Relaxed crystal structures

CoSn2O2F3 (C2/m), relaxed in r2SCAN+U+rVV10:
{"group": "C2/m", "cell": {"a": 6.183, "b": 3.688, "c": 20.515, "beta": 98.21}, "sites": [["Co", "4i", 0.1361, 0, 0.2729], ["Sn", "4i", 0.0386, 0, 0.0726], ["Sn", "4i", 0.1257, 0, 0.5846], ["O", "4i", 0.196, 0, 0.3848], ["O", "4i", 0.3774, 0, 0.0766], ["F", "4i", 0.0778, 0, 0.1689], ["F", "4i", 0.1761, 0, 0.688], ["F", "4i", 0.4566, 0, 0.2503]]}

CoSn2O2F3 (Pc), relaxed in r2SCAN+U+rVV10:
{"group": "Pc", "cell": {"a": 17.016, "b": 4.897, "c": 5.594, "beta": 83.88}, "sites": [["Sn", "2a", 0, 0.2577, 0.25], ["F", "2a", 0.0657, 0.9178, 0.0826], ["Co", "2a", 0.1741, 0.7263, 0.1155], ["F", "2a", 0.1228, 0.439, 0.9219], ["F", "2a", 0.2153, 0.071, 0.2746], ["Sn", "2a", 0.3269, 0.7377, 0.7322], ["O", "2a", 0.2803, 0.4399, 0.5395], ["O", "2a", 0.3691, 0.0604, 0.9194], ["O", "2a", 0.4397, 0.4189, 0.1705], ["Sn", "2a", 0.4816, 0.7585, 0.3373], ["F", "2a", 0.9362, 0.9129, 0.4215], ["Co", "2a", 0.8265, 0.7289, 0.3941], ["F", "2a", 0.8735, 0.4304, 0.5807], ["F", "2a", 0.7881, 0.0849, 0.234], ["O", "2a", 0.7143, 0.4013, -0.0554], ["Sn", "2a", 0.6714, 0.7335, 0.7816]]}

CoSn2O2F3 (P21/c), relaxed in r2SCAN+U+rVV10:
{"group": "P2_1/c", "cell": {"a": 35.456, "b": 4.853, "c": 5.644, "beta": 80.7}, "sites": [["Sn", "4e", 0.0407, 0.9965, 0.2244], ["O", "4e", 0.0628, 0.3222, 0.3925], ["O", "4e", 0.0943, 0.6933, 0.6287], ["Sn", "4e", 0.1167, 0.0004, 0.814], ["O", "4e", 0.1392, 0.3076, -0.0015], ["O", "4e", 0.1705, 0.674, 0.2388], ["Sn", "4e", 0.1927, 0.0017, 0.4045], ["F", "4e", 0.2776, 0.1598, 0.9357], ["Sn", "4e", 0.3051, 0.4982, 0.7235], ["F", "4e", 0.3385, 0.1719, 0.5804], ["F", "4e", 0.3671, 0.6879, 0.4115], ["Co", "4e", 0.3902, 0.9895, 0.5958], ["F", "4e", 0.4106, 0.3158, 0.7712], ["F", "4e", 0.4429, 0.6837, 1.0256], ["Co", "4e", 0.4633, 1.0023, 0.2001], ["F", "4e", 0.4843, 0.3161, 0.3762]]}

CoSn2O2F3 (P21/c), relaxed in r2SCAN+U+rVV10:
{"group": "P2_1/c", "cell": {"a": 33.129, "b": 4.835, "c": 5.665, "beta": 92.35}, "sites": [["O", "4e", 0.0162, 0.3099, 0.6394], ["Sn", "4e", 0.0398, -0.0014, 0.8502], ["O", "4e", 0.0639, 0.6946, 0.0661], ["O", "4e", 0.0967, 0.3213, 0.3411], ["Sn", "4e", 0.1203, -0.0024, 0.5389], ["Sn", "4e", 0.204, 0.9864, 0.1011], ["O", "4e", 0.2266, 0.664, 0.2948], ["F", "4e", 0.264, 0.3293, 0.6043], ["Co", "4e", 0.2836, 0.9771, 0.7884], ["F", "4e", 0.3082, 0.6818, 0.9989], ["F", "4e", 0.3395, 0.1641, 0.862], ["Sn", "4e", 0.3724, 0.509, 0.7315], ["F", "4e", 0.4048, 0.1669, 0.5789], ["F", "4e", 0.4386, 0.6942, 0.4331], ["Co", "4e", 0.4616, 0.9893, 0.6503], ["F", "4e", 0.4819, 0.3184, 0.8479]]}

CoSn2O2F3 (P21/c), relaxed in r2SCAN+U+rVV10:
{"group": "P2_1/c", "cell": {"a": 33.113, "b": 4.943, "c": 5.541, "beta": 89.21}, "sites": [["O", "4e", 0.0167, 0.3174, 0.6394], ["Sn", "4e", 0.0396, -0.001, 0.8338], ["O", "4e", 0.063, 0.6875, 0.0337], ["O", "4e", 0.0969, 0.3308, 0.3094], ["Sn", "4e", 0.1197, -0.0031, 0.4873], ["Sn", "4e", 0.2114, 0.0787, 0.0289], ["F", "4e", 0.2231, 0.7149, 0.2306], ["O", "4e", 0.2558, 0.2259, 0.2815], ["Sn", "4e", 0.2956, 0.5011, 1.0399], ["F", "4e", 0.3277, 0.1498, 0.9703], ["F", "4e", 0.3631, 0.6785, 0.818], ["Co", "4e", 0.3852, 0.9913, 1.0155], ["F", "4e", 0.4053, 0.3213, 0.2], ["F", "4e", 0.4407, 0.682, 0.4798], ["Co", "4e", 0.4614, 0.002, 0.6699], ["F", "4e", 0.483, 0.3197, 0.8598]]}

Sn2OF2 (P21/c), relaxed in r2SCAN+U+rVV10:
{"group": "P2_1/c", "cell": {"a": 11.915, "b": 5.389, "c": 5.37, "beta": 91.75}, "sites": [["Sn", "4e", 0.1134, 0.0466, 0.7585], ["F", "4e", 0.1781, 0.7463, 1.0064], ["O", "4e", 0.2203, 0.2453, 0.0233], ["Sn", "4e", 0.3452, 0.4676, 0.7354], ["F", "4e", 0.4151, 0.1196, 0.8462]]}

CoSn2O2F3 (Pc), relaxed in r2SCAN+U+rVV10:
{"group": "Pc", "cell": {"a": 16.495, "b": 4.884, "c": 5.687, "beta": 93.53}, "sites": [["Sn", "2a", 0, 0.7311, 0], ["O", "2a", 0.0562, 0.459, 0.236], ["F", "2a", 0.1044, 0.0382, 0.52], ["Sn", "2a", 0.1851, 0.7408, 0.7223], ["F", "2a", 0.2292, 0.3024, 0.8366], ["F", "2a", 0.3263, 0.0668, 0.1425], ["Co", "2a", 0.3592, 0.7549, 0.3496], ["F", "2a", 0.399, 0.4253, 0.5464], ["F", "2a", 0.4733, 0.0837, 0.8531], ["Co", "2a", 0.5134, 0.7602, 0.0481], ["F", "2a", 0.5535, 0.4204, 0.2379], ["O", "2a", 0.628, 0.0895, 0.5466], ["Sn", "2a", 0.6728, 0.7681, 0.7412], ["Sn", "2a", 0.8417, 0.7622, 0.3138], ["O", "2a", 0.8873, 0.4416, 0.5208], ["O", "2a", 0.9542, 0.0428, 0.7758]]}

CoSn2O2F3 (P21/c), relaxed in r2SCAN+U+rVV10:
{"group": "P2_1/c", "cell": {"a": 34.153, "b": 4.86, "c": 5.624, "beta": 85.28}, "sites": [["Sn", "4e", 0.0419, 0.9973, 0.2428], ["O", "4e", 0.0644, 0.3258, 0.4191], ["O", "4e", 0.0972, 0.6906, 0.6755], ["Sn", "4e", 0.1201, -0.001, 0.8698], ["O", "4e", 0.1426, 0.3091, 0.0642], ["O", "4e", 0.176, 0.6734, 0.3192], ["Sn", "4e", 0.198, 0.0075, 0.4947], ["F", "4e", 0.2707, 0.6617, 0.3305], ["Sn", "4e", 0.2999, 1.002, 0.1322], ["F", "4e", 0.3336, 0.6704, 1.0029], ["F", "4e", 0.3637, 0.1874, 0.8475], ["Co", "4e", 0.3871, 0.4903, 0.0424], ["F", "4e", 0.408, 0.8169, 0.2267], ["F", "4e", 0.4414, 0.1823, 0.4988], ["Co", "4e", 0.4623, 0.5021, 0.6823], ["F", "4e", 0.4838, 0.8173, 0.8676]]}

Co2SnF6 (C2/c), relaxed in r2SCAN+U+rVV10:
{"group": "C2/c", "cell": {"a": 17.054, "b": 4.848, "c": 5.474, "beta": 89.48}, "sites": [["Sn", "4e", 0, 0.2623, 0.25], ["Co", "8f", 0.1744, 0.742, 0.1629], ["F", "8f", 0.0638, 0.9168, 0.0994], ["F", "8f", 0.1293, 0.433, 0.9639], ["F", "8f", 0.2147, 0.0776, 0.345]]}

Sn3O4 (P21/c), relaxed in r2SCAN+U+rVV10:
{"group": "P2_1/c", "cell": {"a": 8.14, "b": 4.843, "c": 5.751, "beta": 94.84}, "sites": [["Sn", "2b", 0.5, 0, 0], ["Sn", "4e", 0.1736, 0.9983, 0.291], ["O", "4e", 0.2687, 0.3197, 0.4973], ["O", "4e", 0.4034, 0.6976, 0.7754]]}
